Relaxed structures from a DFT study of O on Te's site at the perfect screw dislocation in CdTe (F-43m)

They can include metastable forms and reference structures, such as a clean host or a free molecule. Learned potentials proposed many of the starting structures, and made any amorphous part.

The defect in the perfect supercell (Cd288OTe287, charge +2), relaxed in r2SCAN:
576
Lattice="24.0947 -22.7167 0 24.0947 22.7167 0 0 0 18.5481" pbc="T T T"
Te 24.083 -19.891 0
Cd 26.761 -18.939 -0.001
Te 18.744 -16.109 0.001
Te 26.774 -16.097 0.001
Cd 21.419 -15.154 0.001
Cd 29.452 -15.145 -0.001
Te 13.392 -12.315 0.004
Te 21.424 -12.312 0.003
Te 29.465 -12.303 0
Cd 16.068 -11.363 0.004
Cd 24.101 -11.361 0.003
Te 16.069 -8.521 0.004
Te 24.106 -8.519 0.004
Te 32.15 -8.512 -0.001
Cd 10.711 -7.578 0.004
Cd 18.747 -7.572 0.004
Cd 26.784 -7.573 0.004
Te 10.706 -4.736 0.003
Te 18.75 -4.73 0.005
Te 26.799 -4.732 0.006
Cd 5.336 -3.795 0.003
Cd 13.385 -3.787 0.004
Cd 21.429 -3.783 0.005
Cd 29.481 -3.792 0.008
Te 5.346 -0.952 0.001
Te 29.463 -0.951 0.004
Te 45.478 -0.963 0.001
Te 13.385 -0.944 0.002
Te 21.421 -0.94 0.005
Cd 8.024 -0.001 0.001
Cd 16.063 0.006 0.004
Cd 24.102 -0.002 0.007
Te 8.031 2.842 0.001
Te 16.062 2.849 0.002
Te 24.098 2.84 0.005
Te 32.136 2.828 0.004
Te 40.16 2.814 0
Cd 10.707 3.798 0
Cd 18.737 3.805 0.004
Cd 26.778 3.781 0.006
Cd 34.82 3.757 0.009
Cd 42.836 3.766 -0.001
Te 10.714 6.642 -0.001
Te 18.733 6.649 0.001
Te 26.776 6.623 0.006
Te 34.814 6.6 0.007
Cd 21.417 7.577 0.003
Cd 29.456 7.563 0.007
Cd 37.486 7.56 0.005
Te 13.387 10.45 -0.001
Te 21.414 10.418 0.002
Te 29.452 10.405 0.005
Cd 32.133 11.344 0.006
Cd 24.094 11.355 0.005
Te 24.087 14.196 0.002
Te 32.128 14.188 0.004
Cd 26.766 15.138 0.002
Cd 18.713 15.162 0.008
Te 26.748 17.979 0
Te 38.801 -4.72 2.165
Cd 22.756 -18.935 2.322
Te 22.762 -16.093 2.321
Te 30.787 -16.095 2.319
Cd 17.405 -15.157 2.319
Cd 25.439 -15.144 2.32
Te 17.409 -12.314 2.321
Te 25.446 -12.303 2.32
Te 33.468 -12.305 2.321
Cd 12.052 -11.367 2.324
Cd 20.084 -11.362 2.321
Cd 28.124 -11.355 2.318
Cd 36.139 -11.342 2.325
Te 12.051 -8.525 2.323
Te 20.088 -8.519 2.322
Te 28.133 -8.513 2.319
Te 36.152 -8.509 2.309
Cd 14.728 -7.574 2.323
Cd 22.766 -7.57 2.322
Cd 30.811 -7.566 2.318
Cd 38.834 -7.551 2.309
Te 6.681 -4.74 2.321
Te 14.728 -4.732 2.323
Te 22.773 -4.728 2.325
Te 30.88 -4.728 2.296
Cd 9.361 -3.792 2.321
Cd 17.407 -3.784 2.325
Cd 25.455 -3.789 2.326
Cd 33.589 -3.804 2.255
Cd 41.48 -3.81 2.309
Te 1.319 -0.956 2.315
Te 33.497 -0.968 2.3
Te 41.49 -0.961 2.31
Te 9.365 -0.949 2.319
Te 17.403 -0.941 2.322
Te 25.445 -0.947 2.325
Cd 36.2 -0.108 2.257
Cd 3.999 -0.012 2.318
Cd 12.043 0.003 2.32
Cd 20.081 0.008 2.325
Cd 28.126 -0.006 2.326
Cd 44.157 -0.006 2.326
Te 4.008 2.831 2.318
Te 12.046 2.846 2.317
Te 28.119 2.835 2.326
Te 36.17 2.754 2.298
Te 44.175 2.834 2.322
Te 20.076 2.852 2.322
Cd 6.686 3.78 2.319
Cd 14.722 3.802 2.318
Cd 22.759 3.787 2.325
Cd 30.799 3.773 2.326
Cd 38.822 3.763 2.318
Te 14.722 6.645 2.314
Te 22.755 6.629 2.323
Te 30.795 6.615 2.326
Te 38.825 6.605 2.32
Cd 9.369 7.572 2.321
Cd 17.387 7.629 2.304
Cd 25.435 7.568 2.326
Cd 33.477 7.552 2.327
Te 25.433 10.41 2.325
Te 33.472 10.395 2.325
Te 17.367 10.478 2.277
Cd 20.063 11.367 2.313
Cd 28.113 11.351 2.325
Te 20.06 14.209 2.312
Te 28.106 14.193 2.322
Cd 30.787 15.133 2.324
Cd 22.739 15.151 2.313
Te 22.681 17.99 2.277
Cd 25.372 18.918 2.304
Te 24.095 -19.88 4.64
Cd 26.772 -18.935 4.639
Te 18.748 -16.091 4.641
Te 26.774 -16.094 4.64
Cd 21.425 -15.143 4.64
Cd 29.451 -15.148 4.639
Te 13.394 -12.317 4.64
Te 21.428 -12.302 4.64
Te 29.452 -12.308 4.64
Cd 16.07 -11.364 4.64
Cd 24.105 -11.355 4.638
Cd 32.129 -11.363 4.64
Te 16.071 -8.521 4.641
Te 24.111 -8.513 4.64
Te 32.136 -8.523 4.639
Cd 10.708 -7.58 4.642
Cd 18.748 -7.571 4.642
Cd 26.79 -7.57 4.638
Cd 34.816 -7.588 4.631
Te 10.701 -4.737 4.642
Te 18.753 -4.728 4.643
Te 26.822 -4.729 4.634
Te 34.835 -4.747 4.626
Te 42.814 -4.73 4.635
Cd 5.326 -3.798 4.634
Cd 13.381 -3.788 4.641
Cd 21.434 -3.781 4.647
Cd 29.515 -3.799 4.617
Cd 37.511 -3.807 4.564
Te 5.342 -0.955 4.636
Te 29.479 -0.957 4.636
Te 37.506 -0.97 4.627
Te 13.383 -0.946 4.639
Te 21.423 -0.937 4.645
Te 45.507 -0.949 4.638
Cd 8.021 -0.009 4.638
Cd 16.06 0.006 4.64
Cd 24.106 -0.001 4.646
Cd 32.163 -0.025 4.63
Cd 40.177 -0.007 4.632
Te 8.026 2.833 4.637
Te 16.059 2.849 4.637
Te 24.099 2.841 4.645
Te 32.149 2.817 4.636
Te 40.167 2.833 4.639
Cd 34.839 3.731 4.619
Cd 10.703 3.782 4.638
Cd 18.732 3.812 4.635
Cd 26.781 3.78 4.648
Cd 42.841 3.785 4.641
Te 10.706 6.623 4.639
Te 26.775 6.622 4.646
Te 34.821 6.58 4.635
Te 18.723 6.657 4.625
Cd 13.381 7.575 4.639
Cd 21.409 7.58 4.638
Cd 29.456 7.561 4.646
Cd 37.488 7.557 4.639
Te 13.383 10.415 4.638
Te 21.402 10.422 4.634
Te 29.451 10.403 4.645
Cd 32.133 11.341 4.647
Cd 16.055 11.372 4.633
Cd 24.083 11.362 4.637
Te 16.051 14.214 4.634
Te 24.078 14.204 4.633
Te 32.126 14.185 4.643
Cd 18.73 15.148 4.638
Cd 26.759 15.142 4.638
Te 26.735 17.984 4.624
Cd 21.399 18.927 4.633
Cd 24.089 22.713 4.639
Cd 22.758 -18.932 6.959
Te 22.761 -16.091 6.959
Te 30.787 -16.096 6.958
Cd 17.409 -15.146 6.96
Cd 25.437 -15.145 6.959
Te 17.412 -12.305 6.96
Te 25.439 -12.304 6.959
Te 33.466 -12.308 6.958
Cd 20.089 -11.356 6.96
Cd 28.116 -11.359 6.959
Te 12.051 -8.528 6.959
Te 20.093 -8.514 6.96
Te 28.124 -8.518 6.959
Te 36.144 -8.523 6.958
Cd 14.728 -7.576 6.96
Cd 22.772 -7.566 6.96
Cd 30.803 -7.578 6.959
Cd 38.813 -7.557 6.96
Te 6.668 -4.739 6.958
Te 14.727 -4.733 6.959
Te 22.791 -4.724 6.96
Te 30.825 -4.738 6.96
Te 38.8 -4.719 6.959
Cd 9.35 -3.796 6.959
Cd 17.406 -3.783 6.96
Cd 25.481 -3.791 6.96
Cd 33.508 -3.801 6.959
Cd 41.478 -3.789 6.96
Te 1.331 -0.951 6.958
Te 9.36 -0.953 6.958
Te 33.491 -0.963 6.96
Te 17.402 -0.939 6.959
Te 25.456 -0.948 6.96
Te 41.501 -0.948 6.959
Cd 4.009 -0.008 6.958
Cd 12.039 -0.005 6.959
Cd 20.078 0.018 6.96
Cd 28.14 -0.016 6.961
Cd 36.172 -0.034 6.961
Cd 44.176 -0.003 6.96
Te 4.014 2.834 6.958
Te 12.042 2.837 6.958
Te 28.13 2.828 6.96
Te 36.163 2.809 6.961
Te 44.178 2.838 6.959
Te 20.068 2.862 6.959
Cd 6.691 3.78 6.958
Cd 14.718 3.788 6.959
Cd 22.753 3.791 6.96
Cd 30.814 3.764 6.961
Cd 38.832 3.775 6.961
Te 14.72 6.63 6.958
Te 22.747 6.634 6.959
Te 30.801 6.606 6.96
Te 38.829 6.617 6.96
Cd 33.488 7.531 6.961
Cd 9.369 7.568 6.958
Cd 17.395 7.586 6.959
Cd 25.428 7.574 6.96
Te 17.388 10.428 6.959
Te 25.422 10.417 6.959
Te 33.476 10.379 6.96
Cd 36.147 11.345 6.96
Cd 12.048 11.355 6.959
Cd 20.069 11.363 6.959
Cd 28.103 11.354 6.959
Te 20.066 14.204 6.959
Te 28.098 14.197 6.958
Cd 22.745 15.145 6.959
Cd 30.78 15.135 6.959
Te 22.734 17.986 6.959
Cd 25.415 18.923 6.959
Te 24.095 -19.88 9.278
Cd 26.771 -18.935 9.278
Te 18.748 -16.091 9.279
Te 26.774 -16.094 9.278
Cd 21.424 -15.144 9.28
Cd 29.45 -15.148 9.278
Te 13.394 -12.318 9.279
Te 21.428 -12.302 9.28
Te 29.452 -12.308 9.278
Cd 16.07 -11.364 9.28
Cd 24.105 -11.355 9.281
Cd 32.129 -11.363 9.278
Te 16.071 -8.522 9.278
Te 24.111 -8.513 9.28
Te 32.136 -8.523 9.28
Cd 10.708 -7.58 9.276
Cd 18.748 -7.571 9.278
Cd 26.79 -7.57 9.281
Cd 34.815 -7.587 9.285
Te 10.701 -4.737 9.275
Te 18.753 -4.728 9.276
Te 26.822 -4.729 9.286
Te 34.835 -4.746 9.293
Te 42.812 -4.73 9.285
Cd 5.326 -3.798 9.283
Cd 13.381 -3.789 9.277
Cd 21.434 -3.781 9.273
Cd 29.515 -3.799 9.303
Te 5.342 -0.955 9.28
Te 29.479 -0.957 9.285
Te 37.505 -0.971 9.294
Te 13.383 -0.946 9.278
Te 21.423 -0.937 9.274
Te 45.507 -0.949 9.28
Cd 8.021 -0.009 9.279
Cd 16.06 0.006 9.279
Cd 24.105 -0.001 9.275
Cd 32.163 -0.025 9.29
Cd 40.176 -0.006 9.286
Te 8.026 2.833 9.279
Te 16.059 2.849 9.28
Te 24.099 2.841 9.274
Te 32.149 2.817 9.285
Te 40.168 2.833 9.281
Cd 34.839 3.73 9.303
Cd 10.703 3.781 9.278
Cd 18.732 3.811 9.283
Cd 26.78 3.78 9.273
Cd 42.841 3.785 9.279
Te 10.706 6.623 9.277
Te 26.775 6.622 9.273
Te 34.821 6.58 9.286
Te 18.723 6.656 9.292
Cd 13.381 7.574 9.279
Cd 21.408 7.58 9.28
Cd 29.456 7.561 9.274
Cd 37.488 7.556 9.282
Te 13.383 10.415 9.279
Te 21.402 10.422 9.284
Te 29.451 10.404 9.273
Cd 32.133 11.341 9.273
Cd 16.056 11.373 9.285
Cd 24.083 11.361 9.282
Te 16.05 14.215 9.284
Te 24.078 14.204 9.284
Te 32.126 14.185 9.274
Cd 18.73 15.148 9.28
Cd 26.759 15.142 9.28
Te 26.735 17.984 9.293
Cd 21.398 18.927 9.285
Cd 24.089 22.712 9.278
Cd 37.512 -3.809 9.357
Cd 22.756 -18.935 11.597
Te 22.762 -16.094 11.598
Te 30.787 -16.095 11.597
Cd 17.406 -15.158 11.601
Cd 25.438 -15.145 11.598
Te 17.408 -12.315 11.599
Te 25.446 -12.303 11.599
Te 33.468 -12.305 11.596
Cd 20.084 -11.362 11.599
Cd 28.124 -11.355 11.6
Cd 36.139 -11.343 11.592
Te 12.051 -8.525 11.595
Te 20.088 -8.519 11.597
Te 28.132 -8.514 11.6
Te 36.152 -8.509 11.607
Cd 14.728 -7.575 11.596
Cd 22.766 -7.57 11.597
Cd 30.81 -7.566 11.601
Cd 38.834 -7.552 11.611
Te 6.681 -4.74 11.596
Te 14.728 -4.732 11.594
Te 22.773 -4.728 11.595
Te 30.88 -4.728 11.623
Cd 9.361 -3.792 11.596
Cd 17.407 -3.784 11.595
Cd 25.455 -3.789 11.594
Cd 41.48 -3.809 11.612
Te 1.318 -0.956 11.602
Te 33.497 -0.968 11.619
Te 41.49 -0.96 11.607
Te 9.365 -0.949 11.597
Te 17.404 -0.942 11.595
Te 25.445 -0.947 11.595
Cd 3.998 -0.012 11.599
Cd 12.043 0.003 11.597
Cd 20.081 0.008 11.595
Cd 28.126 -0.006 11.595
Cd 44.157 -0.006 11.593
Te 4.008 2.831 11.599
Te 12.046 2.845 11.599
Te 28.118 2.835 11.594
Te 36.17 2.752 11.623
Te 44.175 2.834 11.597
Te 20.076 2.852 11.595
Cd 6.685 3.78 11.597
Cd 14.722 3.801 11.599
Cd 22.758 3.787 11.595
Cd 30.799 3.773 11.595
Cd 38.822 3.763 11.603
Te 14.721 6.645 11.602
Te 22.754 6.629 11.595
Te 30.795 6.615 11.594
Te 38.825 6.605 11.6
Cd 9.369 7.572 11.596
Cd 17.387 7.629 11.613
Cd 25.435 7.568 11.594
Cd 33.477 7.552 11.594
Te 25.432 10.41 11.593
Te 33.471 10.395 11.594
Te 17.367 10.477 11.639
Cd 36.147 11.349 11.596
Cd 20.062 11.368 11.604
Cd 28.112 11.351 11.594
Te 20.059 14.21 11.607
Te 28.106 14.193 11.595
Cd 30.787 15.133 11.595
Cd 22.738 15.151 11.604
Te 22.68 17.99 11.64
Cd 25.372 18.918 11.613
Cd 33.589 -3.805 11.665
Cd 36.201 -0.11 11.665
Te 38.8 -4.72 11.755
Te 24.083 -19.892 13.918
Cd 26.761 -18.94 13.918
Te 18.744 -16.11 13.919
Te 26.774 -16.097 13.917
Cd 21.419 -15.154 13.918
Cd 29.451 -15.145 13.918
Te 13.392 -12.315 13.915
Te 21.424 -12.312 13.917
Te 29.464 -12.303 13.918
Cd 16.068 -11.364 13.916
Cd 24.101 -11.361 13.917
Cd 32.142 -11.353 13.92
Te 16.069 -8.522 13.915
Te 24.106 -8.519 13.915
Te 32.15 -8.512 13.92
Cd 10.711 -7.578 13.914
Cd 18.747 -7.572 13.915
Cd 26.784 -7.573 13.916
Cd 34.819 -7.56 13.936
Te 10.706 -4.736 13.914
Te 18.75 -4.73 13.914
Te 26.799 -4.732 13.914
Cd 5.336 -3.795 13.914
Cd 13.385 -3.787 13.914
Cd 21.429 -3.783 13.915
Cd 29.481 -3.792 13.911
Te 5.346 -0.952 13.915
Te 29.462 -0.951 13.916
Te 45.477 -0.964 13.918
Te 13.385 -0.945 13.914
Te 21.421 -0.94 13.914
Cd 8.024 -0.001 13.915
Cd 16.063 0.006 13.915
Cd 24.102 -0.002 13.913
Cd 32.142 -0.012 13.928
Cd 40.151 -0.021 13.937
Cd 48.159 -0.017 13.92
Te 8.031 2.842 13.915
Te 16.062 2.849 13.915
Te 24.098 2.84 13.914
Te 32.136 2.829 13.916
Te 40.16 2.813 13.921
Cd 10.707 3.798 13.916
Cd 18.737 3.804 13.914
Cd 26.778 3.781 13.914
Cd 34.82 3.757 13.912
Cd 42.835 3.765 13.921
Te 10.714 6.642 13.917
Te 18.733 6.649 13.916
Te 26.775 6.623 13.913
Te 34.813 6.6 13.914
Cd 13.387 7.604 13.919
Cd 21.417 7.577 13.916
Cd 29.456 7.563 13.913
Cd 37.486 7.56 13.916
Te 13.388 10.45 13.917
Te 21.414 10.418 13.915
Te 29.452 10.405 13.913
Cd 32.133 11.344 13.914
Cd 24.094 11.355 13.913
Te 24.087 14.196 13.915
Te 32.128 14.187 13.913
Cd 26.766 15.138 13.915
Cd 18.711 15.162 13.91
Te 26.748 17.979 13.916
Te 34.976 -4.728 13.992
Te 42.677 -4.723 14.015
Te 37.534 -1.112 13.993
Cd 16.032 11.478 13.964
Te 16 14.341 14.014
Cd 21.292 18.916 13.965
Cd 37.751 -3.978 14.366
Cd 22.716 -18.973 16.233
Te 22.747 -16.124 16.233
Te 30.811 -16.071 16.232
Cd 17.406 -15.154 16.234
Cd 25.422 -15.162 16.233
Te 17.408 -12.312 16.234
Te 25.437 -12.317 16.233
Te 33.524 -12.247 16.232
Cd 12.052 -11.367 16.234
Cd 20.085 -11.361 16.234
Cd 28.114 -11.365 16.233
Cd 36.203 -11.241 16.233
Te 12.051 -8.525 16.233
Te 20.088 -8.519 16.234
Te 28.123 -8.522 16.233
Te 36.264 -8.379 16.233
Cd 14.728 -7.575 16.234
Cd 22.765 -7.57 16.234
Cd 30.8 -7.575 16.234
Cd 38.822 -7.012 16.236
Te 6.682 -4.739 16.232
Te 14.728 -4.733 16.233
Te 22.772 -4.729 16.234
Te 30.819 -4.735 16.233
O 38.819 -4.734 16.232
Cd 40.967 -3.977 16.236
Cd 9.362 -3.791 16.233
Cd 17.407 -3.784 16.234
Cd 25.455 -3.788 16.234
Cd 33.498 -3.812 16.235
Te 41.406 -1.11 16.234
Te 1.325 -0.953 16.232
Te 33.489 -0.964 16.233
Te 9.367 -0.948 16.232
Te 17.404 -0.942 16.233
Te 25.441 -0.947 16.234
Cd 44.083 -0.1 16.234
Cd 4.004 -0.003 16.232
Cd 12.044 0.003 16.233
Cd 20.081 0.009 16.234
Cd 28.12 -0.006 16.235
Cd 36.177 -0.025 16.236
Te 4.019 2.841 16.232
Te 12.047 2.846 16.232
Te 28.117 2.836 16.234
Te 36.154 2.809 16.234
Te 44.14 2.761 16.234
Te 20.076 2.852 16.233
Cd 6.696 3.801 16.232
Cd 14.723 3.8 16.233
Cd 22.758 3.786 16.234
Cd 30.797 3.777 16.235
Cd 38.824 3.772 16.235
Te 14.724 6.644 16.232
Te 22.757 6.628 16.233
Te 30.794 6.618 16.234
Te 38.825 6.612 16.234
Cd 9.391 7.622 16.232
Cd 17.395 7.607 16.233
Cd 25.437 7.569 16.234
Cd 33.476 7.551 16.235
Te 25.434 10.41 16.233
Te 33.472 10.395 16.233
Te 17.395 10.454 16.232
Cd 20.082 11.376 16.233
Cd 28.113 11.35 16.233
Te 20.058 14.211 16.233
Te 28.109 14.192 16.232
Cd 22.738 15.132 16.233
Cd 30.789 15.135 16.233
Te 22.715 17.974 16.233
Cd 25.399 18.922 16.232
Cd 37.754 -3.98 18.102
Cd 32.142 -11.354 18.545
Cd 34.818 -7.558 18.529
Te 34.977 -4.727 18.475
Te 42.679 -4.723 18.454
Te 37.533 -1.112 18.478
Cd 32.143 -0.013 18.54
Cd 40.148 -0.02 18.53
Cd 48.16 -0.016 18.546
Cd 13.387 7.604 18.545
Cd 16.032 11.478 18.501
Te 16.001 14.341 18.454
Cd 21.294 18.917 18.501
